Relaxed structures: Im-3m Nb(110) on F-43m AlSb(110)

17 cells of Nb(110) on 5 of AlSb(110), with [3-35] along [1-11]; the film is strained by +4.3% and −1.2% in the plane and −2.3% along its normal. The learned potential PET-MAD placed the film on the substrate, for up to three pairs of terminations. DFT then relaxed up to 6 Å on each side of the interface, with the rest of the substrate held and the rest of the film rigid, and the same atoms of each slab alone.

The interface (Al55Nb85Sb55), relaxed in r2SCAN+rVV10:
195
Lattice="-8.7189 6.1652 0 -4.3594 -12.3304 0 0 0 48" pbc="T T F"
Sb -6.543 -10.596 7.34
Sb -10.903 -4.431 7.34
Sb -6.543 -4.431 7.34
Sb -2.184 -4.431 7.34
Sb -6.543 1.735 7.34
Al -4.366 -11.844 8.15
Al -8.726 -5.679 8.15
Al -4.366 -5.679 8.15
Al -8.726 0.486 8.15
Al -4.366 0.486 8.15
Al -6.537 -9.275 9.667
Al -10.896 -3.109 9.667
Al -6.537 -3.109 9.667
Al -2.177 -3.109 9.667
Al -6.537 3.056 9.667
Sb -8.717 -7.724 9.806
Sb -4.357 -7.724 9.806
Sb -8.717 -1.559 9.806
Sb -4.357 -1.559 9.806
Sb -8.717 4.606 9.806
Sb -6.538 -10.76 11.92
Sb -10.897 -4.595 11.92
Sb -6.538 -4.595 11.92
Sb -2.178 -4.595 11.92
Sb -6.538 1.571 11.92
Al -4.36 -12.31 11.966
Al -8.72 -6.145 11.966
Al -4.36 -6.145 11.966
Al -8.72 0.02 11.966
Al -4.36 0.02 11.966
Al -6.539 -9.248 14.123
Sb -8.719 -7.707 14.123
Sb -4.359 -7.707 14.123
Al -10.899 -3.083 14.123
Al -6.539 -3.083 14.123
Al -2.18 -3.083 14.123
Sb -8.719 -1.541 14.123
Sb -4.359 -1.541 14.123
Al -6.539 3.083 14.123
Sb -8.719 4.624 14.123
Al -8.719 -6.165 16.302
Al -4.359 -6.165 16.302
Sb -10.899 -4.624 16.302
Sb -6.539 -4.624 16.302
Sb -2.18 -4.624 16.302
Al -8.719 0 16.302
Al -4.359 0 16.302
Al 0 0 16.302
Sb -6.539 1.541 16.302
Sb -2.18 1.541 16.302
Al -6.539 -9.248 18.482
Sb -8.719 -7.707 18.482
Sb -4.359 -7.707 18.482
Al -10.899 -3.083 18.482
Al -6.539 -3.083 18.482
Al -2.18 -3.083 18.482
Sb -8.719 -1.541 18.482
Sb -4.359 -1.541 18.482
Al -6.539 3.083 18.482
Sb -8.719 4.624 18.482
Al -8.719 -6.165 20.662
Al -4.359 -6.165 20.662
Sb -10.899 -4.624 20.662
Sb -6.539 -4.624 20.662
Sb -2.18 -4.624 20.662
Al -8.719 0 20.662
Al -4.359 0 20.662
Al 0 0 20.662
Sb -6.539 1.541 20.662
Sb -2.18 1.541 20.662
Al -6.539 -9.248 22.842
Sb -8.719 -7.707 22.842
Sb -4.359 -7.707 22.842
Al -10.899 -3.083 22.842
Al -6.539 -3.083 22.842
Al -2.18 -3.083 22.842
Sb -8.719 -1.541 22.842
Sb -4.359 -1.541 22.842
Al -6.539 3.083 22.842
Sb -8.719 4.624 22.842
Al -4.319 -6.048 24.927
Sb -10.875 -4.767 24.921
Sb -6.565 -4.66 25
Al -0.041 -0.012 25.004
Al -8.716 0.075 24.97
Sb -2.218 1.517 25.019
Sb -6.525 1.561 25.024
Al -8.69 -6.289 25.091
Sb -2.158 -4.503 25.091
Al -4.392 -0.03 25.052
Al -10.886 -3.042 26.875
Sb -4.337 -7.711 26.955
Sb -8.671 -1.615 26.999
Al -6.477 -9.258 27.175
Al -6.482 -3.177 27.201
Al -6.625 3.088 27.2
Sb -8.711 4.732 27.25
Al -2.215 -2.977 27.339
Sb -4.446 -1.448 27.334
Sb -8.72 -7.775 27.36
Sb -10.613 -3.977 29.343
Sb -6.228 -4.785 29.416
Sb -2.367 -4.757 29.389
Sb -7.36 1.707 29.443
Sb -5.75 -10.364 29.506
Al -3.997 -7.088 29.48
Al -12.422 -6.268 29.512
Al -8.77 -6.164 29.537
Al -8.991 -0.777 29.47
Al -5.664 -0.61 29.62
Nb -3.742 -9.733 31.499
Nb -8.988 -3.208 31.535
Nb -10.861 -1.085 31.525
Nb -5.659 -7.67 31.586
Nb -10.675 -5.851 31.602
Nb -4.135 -5.093 31.574
Nb -5.764 -2.85 31.608
Nb -2.425 -2.596 31.618
Nb -9.321 1.457 31.575
Nb -7.839 3.969 31.583
Nb -8.941 -8.041 31.735
Nb -7.46 -0.695 31.667
Nb -0.969 -0.037 31.69
Nb -7.206 -10.14 31.813
Nb -7.41 -5.523 31.843
Nb -4.065 -0.409 31.809
Nb -5.838 1.744 31.759
Nb -3.85 -7.453 33.828
Nb -10.771 -3.432 33.822
Nb -5.349 -9.98 33.898
Nb -7.182 -7.813 33.946
Nb -12.313 -5.993 33.864
Nb -9.034 -5.625 33.949
Nb -5.642 -5.267 33.941
Nb -2.324 -4.919 33.881
Nb -7.444 -3.078 33.904
Nb -4.102 -2.777 33.903
Nb -9.247 -0.916 33.869
Nb -7.706 1.63 33.921
Nb -9.484 3.772 33.874
Nb -6.203 4.159 33.915
Nb -5.872 -0.58 33.957
Nb -2.527 -0.237 33.971
Nb -4.361 1.978 34.039
Nb -7.049 -10.173 36.181
Nb -3.715 -9.81 36.181
Nb -8.844 -7.997 36.181
Nb -5.51 -7.634 36.181
Nb -10.639 -5.821 36.181
Nb -7.306 -5.458 36.181
Nb -3.972 -5.095 36.181
Nb -9.101 -3.282 36.181
Nb -5.767 -2.919 36.181
Nb -2.433 -2.557 36.181
Nb -10.896 -1.106 36.181
Nb -7.562 -0.743 36.181
Nb -4.228 -0.381 36.181
Nb -0.895 -0.018 36.181
Nb -9.357 1.433 36.181
Nb -6.023 1.795 36.181
Nb -7.818 3.971 36.181
Nb -5.385 -9.989 38.483
Nb -7.18 -7.813 38.483
Nb -3.846 -7.45 38.483
Nb -12.309 -6 38.483
Nb -8.975 -5.637 38.483
Nb -5.641 -5.274 38.483
Nb -2.308 -4.912 38.483
Nb -10.77 -3.461 38.483
Nb -7.437 -3.098 38.483
Nb -4.103 -2.736 38.483
Nb -9.232 -0.922 38.483
Nb -5.898 -0.56 38.483
Nb -2.564 -0.197 38.483
Nb -7.693 1.616 38.483
Nb -4.359 1.979 38.483
Nb -9.488 3.792 38.483
Nb -6.154 4.155 38.483
Nb -7.059 -10.171 40.662
Nb -3.726 -9.808 40.662
Nb -8.855 -7.995 40.662
Nb -5.521 -7.632 40.662
Nb -10.65 -5.819 40.662
Nb -7.316 -5.456 40.662
Nb -3.982 -5.093 40.662
Nb -9.111 -3.28 40.662
Nb -5.777 -2.917 40.662
Nb -2.444 -2.555 40.662
Nb -10.906 -1.104 40.662
Nb -7.572 -0.741 40.662
Nb -4.239 -0.379 40.662
Nb -0.905 -0.016 40.662
Nb -9.367 1.435 40.662
Nb -6.034 1.797 40.662
Nb -7.829 3.973 40.662

The strained slab of Im-3m Nb(110) alone (Nb85), relaxed in r2SCAN+rVV10:
85
Lattice="-8.7189 6.1652 0 -4.3594 -12.3304 0 0 0 22.4" pbc="T T F"
Nb -7.066 -10.195 6.725
Nb -3.733 -9.832 6.724
Nb -8.861 -8.017 6.718
Nb -5.528 -7.657 6.72
Nb -10.656 -5.849 6.72
Nb -7.322 -5.484 6.723
Nb -3.989 -5.125 6.727
Nb -9.12 -3.307 6.723
Nb -5.785 -2.94 6.726
Nb -2.451 -2.574 6.724
Nb -10.909 -1.133 6.72
Nb -7.576 -0.768 6.719
Nb -4.245 -0.407 6.719
Nb -0.912 -0.044 6.719
Nb -9.369 1.409 6.726
Nb -6.04 1.771 6.723
Nb -7.834 3.954 6.719
Nb -5.383 -10.013 8.9
Nb -7.177 -7.838 8.9
Nb -3.843 -7.476 8.901
Nb -12.306 -6.024 8.901
Nb -8.972 -5.662 8.901
Nb -5.638 -5.3 8.902
Nb -2.304 -4.936 8.9
Nb -10.767 -3.486 8.902
Nb -7.434 -3.123 8.901
Nb -4.1 -2.76 8.902
Nb -9.229 -0.948 8.899
Nb -5.895 -0.585 8.901
Nb -2.561 -0.222 8.9
Nb -7.69 1.593 8.899
Nb -4.355 1.955 8.899
Nb -9.485 3.77 8.9
Nb -6.151 4.131 8.899
Nb -7.037 -10.196 11.201
Nb -3.703 -9.834 11.201
Nb -8.832 -8.021 11.201
Nb -5.498 -7.658 11.201
Nb -10.627 -5.845 11.201
Nb -7.293 -5.482 11.201
Nb -3.959 -5.119 11.201
Nb -9.088 -3.306 11.201
Nb -5.755 -2.943 11.201
Nb -2.421 -2.581 11.201
Nb -10.883 -1.13 11.201
Nb -7.55 -0.767 11.201
Nb -4.216 -0.405 11.201
Nb -0.882 -0.042 11.201
Nb -9.345 1.409 11.201
Nb -6.011 1.771 11.201
Nb -7.806 3.947 11.201
Nb -5.373 -10.013 13.503
Nb -7.168 -7.837 13.503
Nb -3.834 -7.474 13.503
Nb -12.296 -6.024 13.503
Nb -8.963 -5.661 13.503
Nb -5.629 -5.298 13.503
Nb -2.295 -4.936 13.503
Nb -10.758 -3.485 13.503
Nb -7.424 -3.122 13.503
Nb -4.09 -2.76 13.503
Nb -9.219 -0.946 13.503
Nb -5.885 -0.584 13.503
Nb -2.552 -0.221 13.503
Nb -7.681 1.592 13.503
Nb -4.347 1.955 13.503
Nb -9.476 3.768 13.503
Nb -6.142 4.131 13.503
Nb -7.047 -10.194 15.682
Nb -3.713 -9.832 15.682
Nb -8.842 -8.018 15.682
Nb -5.508 -7.656 15.682
Nb -10.637 -5.843 15.682
Nb -7.304 -5.48 15.682
Nb -3.97 -5.117 15.682
Nb -9.099 -3.304 15.682
Nb -5.765 -2.941 15.682
Nb -2.431 -2.579 15.682
Nb -10.894 -1.128 15.682
Nb -7.56 -0.765 15.682
Nb -4.226 -0.403 15.682
Nb -0.893 -0.04 15.682
Nb -9.355 1.411 15.682
Nb -6.021 1.773 15.682
Nb -7.816 3.949 15.682
